Relaxed crystal structures

CoGa2Se4 (P-3m1), relaxed in r2SCAN+rVV10:
{"group": "P-3m1", "cell": {"a": 3.762, "c": 12.654}, "sites": [["Co", "1a", 0, 0, 0], ["Ga", "2d", "1/3", "2/3", 0.2798], ["Se", "2d", "1/3", "2/3", 0.093], ["Se", "2d", "1/3", "2/3", 0.6302]]}

Mn2Ga2S5 (P-3m1), relaxed in r2SCAN+U+rVV10:
{"group": "P-3m1", "cell": {"a": 3.693, "c": 15.246}, "sites": [["Mn", "2d", "1/3", "2/3", 0.0988], ["Ga", "2d", "1/3", "2/3", 0.6686], ["S", "1a", 0, 0, 0], ["S", "2d", "1/3", "2/3", 0.3962], ["S", "2d", "1/3", "2/3", 0.812]]}
